Relaxed structures: R-3m Al4C3(0001) on P63/mmc WSe2(0001)

1 cell of Al4C3(0001) on 1 of WSe2(0001), with [2-1-10] along [11-20]; the film is strained by −0.9% and −0.9% in the plane and +0.3% along its normal. The learned potential PET-MAD placed the film on the substrate, for up to three pairs of terminations. DFT then relaxed up to 6 Å on each side of the interface, with the rest of the substrate held and the rest of the film rigid, and the same atoms of each slab alone.

The interface (12 Al, 9 C, 8 Se and 4 W atoms), relaxed in r2SCAN+rVV10:
33
Lattice="3.2993 0 0 -1.6497 2.8573 0 0 0 64" pbc="T T F"
Se 1.656 0.946 7.548
W 0.004 1.898 9.211
Se 1.653 0.945 10.872
Se 0 1.905 14.188
W 1.65 0.952 15.854
Se 0 1.905 17.52
Se 1.65 0.952 20.729
W 0 1.905 22.396
Se 1.65 0.952 24.062
Se -1.621 2.837 27.273
W 0.029 1.884 28.936
Se -1.621 2.837 30.595
Al 1.657 2.843 33.443
C 1.657 0.938 33.711
Al 1.657 0.938 35.642
C 1.657 2.843 36.645
Al 0.008 1.891 37.636
C 0.008 1.89 39.549
Al 1.658 2.842 39.892
Al 0.008 1.89 41.716
C 1.658 2.842 42.059
Al 1.658 2.842 43.972
C 0.008 1.89 44.968
Al 1.658 0.938 45.963
C 1.658 0.938 47.876
Al 0.008 1.89 48.219
Al 1.658 0.938 50.042
C 0.008 1.89 50.386
Al 0.013 1.889 52.295
C 1.661 0.936 53.277
Al -1.637 2.842 54.289
C -1.638 2.838 56.229
Al 1.661 0.934 56.481

The strained slab of R-3m Al4C3(0001) alone (12 Al and 9 C atoms), relaxed in r2SCAN+rVV10:
21
Lattice="3.2993 0 0 -1.6497 2.8573 0 0 0 38.4" pbc="T T F"
Al 1.651 2.843 7.7
C 1.651 0.938 7.935
Al 1.651 0.939 9.872
C 1.652 2.844 10.875
Al 0.002 1.892 11.869
C 0.002 1.893 13.781
Al 1.652 2.845 14.125
Al 0.002 1.893 15.948
C 1.652 2.845 16.291
Al 1.652 2.845 18.204
C 0.002 1.893 19.2
Al 1.652 0.941 20.195
C 1.652 0.941 22.108
Al 0.002 1.893 22.451
Al 1.652 0.941 24.275
C 0.002 1.893 24.618
Al 0.007 1.892 26.527
C 1.655 0.939 27.509
Al -1.643 2.845 28.521
C 1.656 2.841 30.461
Al 1.655 0.937 30.713
